Relaxed structures from a DFT study of interstitial Cu at the 90° Shockley partial in Ge (Fd-3m)

They can include metastable forms and reference structures, such as a clean host or a free molecule. Learned potentials proposed many of the starting structures, and made any amorphous part.

The defect in the dipole's cell (CuGe576, charge -1), relaxed in r2SCAN:
577
Lattice="19.6782 -19.7375 0.0104 21.9969 19.7375 -0.0297 0 0 16.0607" pbc="T T T"
Ge 20.517 -16.855 0.016
Ge 22.796 -16.015 0.014
Ge 15.741 -13.568 0.01
Ge 22.704 -13.557 0.01
Ge 18.059 -12.738 0.013
Ge 24.981 -12.689 0.008
Ge 11.008 -10.309 0.014
Ge 18.024 -10.272 0.01
Ge 24.953 -10.247 0.004
Ge 20.345 -9.452 0.009
Ge 20.372 -6.99 0.011
Ge 27.272 -6.987 -0.004
Ge 15.731 -6.163 0.003
Ge 22.693 -6.165 0.008
Ge 29.579 -6.179 0.016
Ge 8.616 -6.148 0.007
Ge 15.832 -3.692 0.004
Ge 22.788 -3.704 0.016
Ge 29.602 -3.734 0.02
Ge 3.838 -2.878 0.02
Ge 18.203 -2.882 0.005
Ge 25.111 -2.879 0.008
Ge 18.514 -0.429 0.012
Ge 25.401 -0.423 -0.007
Ge 1.167 0.419 0.042
Ge 20.846 0.416 -0.003
Ge 35.535 2.812 0.002
Ge 7.679 2.92 -0.005
Ge 21.148 2.869 0.005
Ge 14.359 3.021 0.017
Ge 30.608 3.557 0.019
Ge 23.496 3.7 0.005
Ge 37.835 3.704 -0.006
Ge 16.662 3.764 0.004
Ge 30.645 6.066 0.005
Ge 16.724 6.201 0.003
Ge 23.61 6.162 0.001
Ge 32.996 6.92 -0.017
Ge 19.029 7.008 -0.002
Ge 25.952 6.972 0.003
Ge 25.984 9.441 -0.003
Ge 19.05 9.456 -0.003
Ge 14.464 10.261 0.013
Ge 21.355 10.282 -0.009
Ge 28.319 10.254 0.004
Ge 14.44 12.694 0.038
Ge 21.321 12.738 -0.013
Ge 28.294 12.733 -0.008
Ge 23.626 13.563 -0.013
Ge 23.532 16.023 -0.015
Ge 18.908 16.833 -0.018
Ge 31.921 -2.978 0.116
Ge 3.523 -0.412 0.087
Ge 7.957 0.45 0.07
Ge 13.923 0.643 0.276
Ge 32.501 -0.646 0.668
Ge 11.605 0.652 1.306
Ge 34.808 -0.63 1.719
Ge 11.045 3.005 1.841
Ge 12.199 -6.086 1.942
Ge 12.235 -3.58 1.875
Ge 8.721 7.072 1.938
Ge 17.058 -16.855 2.02
Ge 19.351 -16.014 2.024
Ge 19.242 -13.557 2.017
Ge 26.131 -13.524 1.999
Ge 14.506 -12.802 2.016
Ge 21.544 -12.73 2.015
Ge 14.502 -10.305 2.009
Ge 21.507 -10.273 2.012
Ge 28.381 -10.244 1.982
Ge 16.84 -9.468 2.02
Ge 30.694 -9.488 2
Ge 9.84 -9.443 2.022
Ge 23.809 -9.437 2.013
Ge 30.686 -7.07 2.005
Ge 16.873 -6.988 2.024
Ge 23.834 -6.985 2.013
Ge 9.847 -6.932 2.01
Ge 19.216 -6.173 2.021
Ge 26.144 -6.165 2.005
Ge 5.041 -3.691 2.033
Ge 19.316 -3.706 2.029
Ge 26.228 -3.712 2.011
Ge 35.227 -3.021 1.999
Ge 21.66 -2.877 2.021
Ge 28.541 -2.91 2.042
Ge 7.362 -2.828 2.043
Ge 14.677 -2.818 1.989
Ge 21.916 -0.419 2.023
Ge 28.762 -0.445 1.981
Ge 17.488 0.42 2.042
Ge 24.265 0.414 1.99
Ge 39.406 0.422 1.992
Ge 4.274 2.886 2.015
Ge 17.718 2.877 2.015
Ge 24.64 2.862 2.01
Ge 34.173 3.52 1.993
Ge 20.039 3.705 2.014
Ge 27.035 3.659 2.01
Ge 6.517 3.771 1.981
Ge 13.274 3.902 1.997
Ge 34.16 6.043 1.988
Ge 27.121 6.135 2.008
Ge 20.147 6.163 2.007
Ge 13.302 6.308 2.008
Ge 29.49 6.914 2.029
Ge 15.613 7.036 2.01
Ge 22.467 6.994 2.007
Ge 29.509 9.419 2.01
Ge 15.616 9.463 2.016
Ge 22.502 9.456 2.003
Ge 17.908 10.283 2.004
Ge 24.824 10.279 2.002
Ge 17.871 12.727 1.999
Ge 24.8 12.746 1.999
Ge 20.16 13.555 1.997
Ge 27.121 13.578 2
Ge 20.063 16.004 1.988
Ge 22.342 16.846 1.991
Ge 22.048 19.31 2.004
Ge 32.976 -6.281 2.085
Ge 32.956 -3.859 2.124
Ge 15.174 -0.385 2.086
Ge 4.69 0.436 2.093
Ge 31.703 2.753 2.096
Ge 7.101 -0.355 2.199
Ge 31.075 0.346 2.368
Ge 11.742 -0.357 3.607
Ge 35.8 0.351 3.805
Ge 11.133 -2.766 3.91
Ge 38.207 -0.437 3.931
Ge 9.892 3.858 3.863
Ge 9.877 6.281 3.922
Ge 20.523 -16.851 4.031
Ge 22.8 -16.009 4.032
Ge 15.733 -13.587 4.018
Ge 22.697 -13.558 4.023
Ge 18.053 -12.752 4.022
Ge 24.983 -12.725 4.017
Ge 11.008 -10.31 4.025
Ge 18.025 -10.285 4.021
Ge 24.943 -10.282 4.016
Ge 20.346 -9.461 4.02
Ge 27.235 -9.462 3.998
Ge 13.336 -9.434 4.008
Ge 20.377 -6.999 4.021
Ge 27.235 -7.034 4.01
Ge 13.351 -6.929 3.986
Ge 29.546 -6.303 4.011
Ge 22.696 -6.165 4.02
Ge 8.686 -6.06 4.029
Ge 15.712 -6.134 4.029
Ge 29.566 -3.898 4.024
Ge 36.34 -3.772 4.033
Ge 15.783 -3.651 4.038
Ge 22.796 -3.708 4.019
Ge 8.675 -3.538 4.023
Ge 3.808 -2.889 4.03
Ge 18.174 -2.866 4.037
Ge 25.118 -2.882 4.016
Ge 3.493 -0.424 4.039
Ge 25.339 -0.424 4.005
Ge 1.169 0.424 4.016
Ge 27.661 0.375 3.98
Ge 28.157 2.81 4.045
Ge 35.496 2.818 3.971
Ge 14.293 2.911 3.982
Ge 21.156 2.872 4.023
Ge 7.628 3.017 4.015
Ge 16.607 3.708 4.017
Ge 23.504 3.704 4.016
Ge 37.817 3.682 3.986
Ge 16.702 6.16 4.014
Ge 23.618 6.17 4.013
Ge 32.999 6.918 4.007
Ge 19.01 6.985 4.013
Ge 25.963 6.986 4.01
Ge 12.164 7.076 4.013
Ge 19.039 9.437 4.008
Ge 12.157 9.494 4.018
Ge 26.002 9.463 4.007
Ge 14.472 10.243 4.031
Ge 21.343 10.27 4.011
Ge 28.343 10.293 4.009
Ge 21.311 12.727 4.006
Ge 28.342 12.789 4.002
Ge 16.725 13.524 4.017
Ge 23.614 13.553 4.004
Ge 23.511 16.01 3.999
Ge 18.91 16.845 3.992
Ge 31.801 -3.011 4.148
Ge 18.477 -0.411 4.101
Ge 14.033 0.447 4.064
Ge 20.839 0.419 4.059
Ge 30.606 3.571 4.132
Ge 30.643 6.076 4.071
Ge 14.455 12.664 4.056
Ge 8.064 0.63 4.301
Ge 31.228 -0.657 4.662
Ge 10.369 0.643 5.345
Ge 28.93 -0.641 5.784
Ge 34.929 -0.448 5.919
Ge 39.362 0.407 5.949
Ge 10.927 2.985 5.872
Ge 17.024 -16.867 6.03
Ge 19.327 -16.03 6.035
Ge 19.229 -13.57 6.034
Ge 26.129 -13.508 6.039
Ge 14.557 -12.746 6.026
Ge 21.533 -12.742 6.033
Ge 14.53 -10.267 6.013
Ge 21.496 -10.285 6.031
Ge 28.389 -10.254 6.001
Ge 23.799 -9.456 6.023
Ge 30.688 -9.457 6.035
Ge 9.84 -9.45 6.035
Ge 16.863 -9.449 6.026
Ge 16.892 -6.98 6.024
Ge 23.818 -7.007 6.027
Ge 30.683 -7.037 6.042
Ge 9.846 -6.944 6.033
Ge 19.233 -6.168 6.028
Ge 26.124 -6.2 6.019
Ge 12.193 -6.095 6.01
Ge 26.181 -3.763 6.026
Ge 5.024 -3.714 6.027
Ge 19.339 -3.707 6.028
Ge 12.22 -3.591 5.986
Ge 28.486 -3.021 6.01
Ge 21.685 -2.874 6.029
Ge 35.173 -2.92 6.014
Ge 7.324 -2.826 6.019
Ge 21.976 -0.42 6.044
Ge 24.312 0.421 6.033
Ge 4.279 2.9 6.028
Ge 17.7 2.873 6.032
Ge 24.632 2.874 6.029
Ge 13.235 3.748 6
Ge 20.031 3.701 6.026
Ge 27.007 3.684 6.03
Ge 34.32 3.659 6.017
Ge 6.527 3.795 6.043
Ge 34.235 6.136 6.008
Ge 13.269 6.194 6.008
Ge 20.141 6.162 6.023
Ge 27.11 6.154 6.025
Ge 15.58 6.982 6.022
Ge 22.466 6.986 6.021
Ge 29.465 6.963 6.045
Ge 8.737 7.051 5.957
Ge 15.602 9.417 6.03
Ge 22.5 9.448 6.017
Ge 29.498 9.45 6.024
Ge 17.899 10.25 6.017
Ge 24.823 10.267 6.017
Ge 17.874 12.694 6.012
Ge 24.793 12.733 6.01
Ge 20.154 13.557 6.01
Ge 27.113 13.558 6.01
Ge 20.064 16.015 6.007
Ge 22.347 16.851 6.007
Ge 22.053 19.319 5.983
Ge 32.986 -6.271 6.066
Ge 32.956 -3.851 6.109
Ge 14.628 -2.816 6.071
Ge 6.818 -0.386 6.126
Ge 4.52 0.433 6.066
Ge 17.302 0.43 6.105
Ge 31.992 2.798 6.111
Ge 14.881 -0.346 6.208
Ge 32.64 0.385 6.318
Ge 10.235 -0.389 7.622
Ge 10.854 -2.804 7.917
Ge 27.954 0.34 7.9
Ge 36.029 0.365 7.93
Ge 9.893 3.845 7.913
Ge 20.514 -16.855 8.043
Ge 22.794 -16.016 8.043
Ge 15.74 -13.57 8.041
Ge 22.702 -13.558 8.04
Ge 18.058 -12.739 8.043
Ge 24.98 -12.69 8.037
Ge 11.012 -10.304 8.044
Ge 18.026 -10.271 8.04
Ge 24.952 -10.248 8.034
Ge 13.348 -9.459 8.024
Ge 20.347 -9.45 8.039
Ge 27.252 -9.429 8.009
Ge 13.379 -6.97 8.001
Ge 20.378 -6.987 8.041
Ge 27.271 -6.989 8.027
Ge 15.732 -6.161 8.033
Ge 22.702 -6.161 8.038
Ge 29.579 -6.191 8.047
Ge 8.616 -6.148 8.039
Ge 36.321 -3.782 8.008
Ge 8.532 -3.671 8.028
Ge 15.832 -3.691 8.035
Ge 22.805 -3.699 8.04
Ge 3.837 -2.879 8.048
Ge 18.203 -2.88 8.036
Ge 25.137 -2.873 8.034
Ge 18.513 -0.427 8.042
Ge 25.518 -0.428 7.976
Ge 38.345 -0.434 7.991
Ge 20.846 0.417 8.027
Ge 28.21 2.811 7.994
Ge 35.532 2.807 8.023
Ge 7.678 2.919 8.026
Ge 21.15 2.87 8.036
Ge 14.357 3.022 8.049
Ge 30.623 3.59 8.048
Ge 23.498 3.7 8.038
Ge 37.831 3.7 8.022
Ge 16.659 3.767 8.037
Ge 30.653 6.088 8.029
Ge 16.722 6.202 8.036
Ge 23.61 6.162 8.032
Ge 9.868 6.267 7.966
Ge 33.005 6.928 8.016
Ge 12.165 7.046 8.011
Ge 19.027 7.01 8.031
Ge 25.954 6.971 8.036
Ge 25.985 9.441 8.029
Ge 12.159 9.469 8.02
Ge 19.049 9.458 8.03
Ge 14.47 10.235 8.034
Ge 21.353 10.284 8.023
Ge 28.319 10.255 8.038
Ge 14.45 12.658 8.049
Ge 21.319 12.741 8.019
Ge 28.294 12.734 8.024
Ge 16.724 13.516 8.007
Ge 23.625 13.565 8.018
Ge 23.531 16.024 8.015
Ge 18.9 16.836 8.011
Ge 29.616 -3.748 8.05
Ge 31.93 -2.999 8.149
Ge 3.516 -0.414 8.107
Ge 1.157 0.417 8.054
Ge 7.958 0.45 8.101
Ge 13.918 0.644 8.309
Ge 32.459 -0.629 8.558
Ge 11.603 0.652 9.339
Ge 34.762 -0.63 9.792
Ge 12.235 -3.58 9.906
Ge 11.043 3.006 9.874
Ge 17.058 -16.856 10.048
Ge 19.244 -13.556 10.048
Ge 26.129 -13.525 10.03
Ge 14.509 -12.803 10.048
Ge 21.545 -12.729 10.045
Ge 14.505 -10.305 10.04
Ge 21.51 -10.271 10.043
Ge 28.377 -10.246 10.015
Ge 16.843 -9.467 10.05
Ge 30.684 -9.481 10.038
Ge 23.812 -9.434 10.044
Ge 30.676 -7.062 10.05
Ge 23.841 -6.982 10.045
Ge 9.847 -6.934 10.041
Ge 19.22 -6.171 10.049
Ge 26.151 -6.16 10.037
Ge 12.199 -6.087 9.973
Ge 26.238 -3.707 10.045
Ge 35.197 -3.028 10.034
Ge 21.673 -2.876 10.045
Ge 14.677 -2.818 10.019
Ge 21.956 -0.42 10.026
Ge 24.327 0.402 9.982
Ge 39.412 0.42 10.004
Ge 4.271 2.886 10.044
Ge 17.718 2.88 10.047
Ge 24.657 2.855 10.031
Ge 34.181 3.514 10.022
Ge 27.056 3.636 10.032
Ge 20.039 3.706 10.044
Ge 6.514 3.77 10.011
Ge 13.272 3.902 10.029
Ge 34.165 6.038 10.02
Ge 27.131 6.119 10.03
Ge 20.146 6.163 10.038
Ge 13.301 6.309 10.041
Ge 15.611 7.038 10.044
Ge 22.467 6.994 10.037
Ge 8.718 7.071 9.969
Ge 29.511 9.416 10.042
Ge 22.502 9.456 10.034
Ge 17.906 10.287 10.036
Ge 24.824 10.279 10.033
Ge 17.867 12.732 10.031
Ge 24.799 12.746 10.029
Ge 20.157 13.559 10.027
Ge 27.12 13.578 10.031
Ge 20.059 16.009 10.019
Ge 22.339 16.847 10.018
Ge 22.049 19.311 10.019
Ge 19.35 -16.013 10.052
Ge 9.842 -9.445 10.054
Ge 16.876 -6.986 10.053
Ge 32.985 -6.337 10.083
Ge 32.953 -3.939 10.14
Ge 5.04 -3.69 10.063
Ge 19.325 -3.704 10.054
Ge 28.553 -2.904 10.066
Ge 7.361 -2.828 10.073
Ge 15.174 -0.386 10.116
Ge 28.803 -0.45 10.054
Ge 4.682 0.435 10.118
Ge 17.486 0.422 10.071
Ge 31.713 2.751 10.103
Ge 29.496 6.909 10.063
Ge 15.615 9.465 10.051
Ge 7.095 -0.355 10.227
Ge 31.117 0.343 10.328
Ge 11.742 -0.357 11.639
Ge 35.892 0.352 11.841
Ge 11.132 -2.767 11.941
Ge 32.774 -0.676 11.888
Ge 9.89 3.86 11.894
Ge 15.739 -13.586 12.05
Ge 24.987 -12.717 12.048
Ge 24.952 -10.27 12.048
Ge 13.337 -9.436 12.038
Ge 27.245 -9.44 12.03
Ge 27.258 -7.006 12.046
Ge 13.352 -6.93 12.016
Ge 22.698 -6.164 12.05
Ge 22.803 -3.706 12.047
Ge 25.35 -0.423 12.022
Ge 38.277 -0.419 11.984
Ge 1.164 0.425 12.04
Ge 35.505 2.814 12.006
Ge 14.294 2.91 12.012
Ge 21.162 2.869 12.047
Ge 7.626 3.019 12.045
Ge 16.607 3.711 12.049
Ge 23.512 3.696 12.037
Ge 37.819 3.684 12.017
Ge 16.701 6.165 12.049
Ge 23.623 6.164 12.038
Ge 9.877 6.284 11.953
Ge 33.002 6.909 12.039
Ge 19.01 6.985 12.043
Ge 25.969 6.976 12.034
Ge 12.164 7.081 12.045
Ge 19.039 9.438 12.038
Ge 26.004 9.456 12.034
Ge 21.343 10.271 12.041
Ge 28.344 10.288 12.04
Ge 21.309 12.729 12.035
Ge 28.341 12.786 12.033
Ge 16.725 13.54 12.048
Ge 23.613 13.554 12.034
Ge 23.51 16.012 12.028
Ge 18.916 16.858 12.024
Ge 20.523 -16.849 12.06
Ge 22.8 -16.006 12.062
Ge 22.701 -13.554 12.054
Ge 18.057 -12.748 12.053
Ge 11.009 -10.316 12.056
Ge 18.028 -10.282 12.051
Ge 20.348 -9.458 12.05
Ge 20.38 -6.997 12.05
Ge 29.563 -6.22 12.053
Ge 8.686 -6.061 12.06
Ge 15.713 -6.134 12.058
Ge 29.572 -3.79 12.09
Ge 36.339 -3.752 12.065
Ge 15.787 -3.651 12.066
Ge 8.674 -3.538 12.053
Ge 31.86 -2.983 12.132
Ge 3.807 -2.888 12.06
Ge 18.18 -2.866 12.062
Ge 25.124 -2.881 12.053
Ge 3.489 -0.422 12.066
Ge 18.491 -0.412 12.119
Ge 14.034 0.446 12.095
Ge 20.86 0.415 12.068
Ge 27.672 0.36 12.062
Ge 28.163 2.794 12.077
Ge 30.649 6.054 12.101
Ge 12.157 9.501 12.051
Ge 14.473 10.253 12.067
Ge 14.455 12.674 12.09
Ge 30.614 3.543 12.159
Ge 8.059 0.63 12.33
Cu 30.904 -0.603 13.226
Ge 10.366 0.643 13.374
Ge 10.926 2.986 13.901
Ge 14.531 -10.268 14.044
Ge 28.391 -10.247 14.031
Ge 12.193 -6.096 14.04
Ge 12.222 -3.592 14.015
Ge 7.323 -2.825 14.049
Ge 28.786 -0.571 14.017
Ge 34.953 -0.415 13.971
Ge 24.298 0.419 14.05
Ge 39.411 0.414 13.999
Ge 13.235 3.747 14.029
Ge 34.319 3.651 14.049
Ge 34.238 6.128 14.041
Ge 13.27 6.194 14.036
Ge 22.47 6.982 14.047
Ge 8.738 7.057 13.987
Ge 22.502 9.445 14.045
Ge 17.899 10.252 14.046
Ge 24.824 10.264 14.043
Ge 17.873 12.695 14.038
Ge 24.793 12.731 14.038
Ge 20.155 13.557 14.041
Ge 27.112 13.558 14.039
Ge 20.066 16.014 14.034
Ge 22.349 16.852 14.038
Ge 22.082 19.322 14.029
Ge 17.03 -16.865 14.064
Ge 19.33 -16.028 14.067
Ge 19.231 -13.569 14.065
Ge 26.13 -13.505 14.069
Ge 14.558 -12.746 14.056
Ge 21.533 -12.744 14.064
Ge 21.493 -10.289 14.062
Ge 9.84 -9.453 14.064
Ge 23.794 -9.461 14.055
Ge 16.863 -9.449 14.056
Ge 30.688 -9.441 14.062
Ge 16.892 -6.98 14.054
Ge 23.809 -7.018 14.059
Ge 30.684 -7.017 14.07
Ge 9.846 -6.946 14.063
Ge 19.233 -6.168 14.057
Ge 26.108 -6.212 14.053
Ge 32.986 -6.247 14.104
Ge 26.163 -3.785 14.069
Ge 32.962 -3.825 14.128
Ge 5.022 -3.713 14.056
Ge 19.34 -3.707 14.057
Ge 28.431 -2.962 14.077
Ge 21.685 -2.875 14.057
Ge 35.182 -2.898 14.05
Ge 14.632 -2.817 14.1
Ge 21.969 -0.421 14.067
Ge 4.513 0.433 14.097
Ge 17.314 0.427 14.129
Ge 31.995 2.774 14.149
Ge 4.278 2.901 14.058
Ge 17.704 2.872 14.06
Ge 24.629 2.871 14.057
Ge 20.036 3.697 14.052
Ge 27.003 3.683 14.055
Ge 6.526 3.797 14.073
Ge 20.144 6.159 14.05
Ge 27.11 6.151 14.054
Ge 29.468 6.948 14.073
Ge 15.578 6.991 14.057
Ge 15.599 9.431 14.069
Ge 29.5 9.439 14.055
Ge 6.814 -0.385 14.157
Ge 14.89 -0.347 14.235
Ge 32.623 0.368 14.448
Ge 10.234 -0.389 15.65
Ge 10.854 -2.804 15.946
Ge 9.894 3.847 15.942
Ge 27.254 -9.426 16.04
Ge 13.377 -6.972 16.031
Ge 36.33 -3.788 16.031
Ge 38.382 -0.436 16.029
Ge 27.756 0.37 15.992
Ge 36.085 0.382 15.969
Ge 28.169 2.815 16.042
Ge 9.87 6.27 15.995
Ge 12.168 7.047 16.036
Ge 12.162 9.47 16.041
Ge 16.727 13.515 16.037
Ge 13.345 -9.462 16.053
Ge 8.533 -3.67 16.058
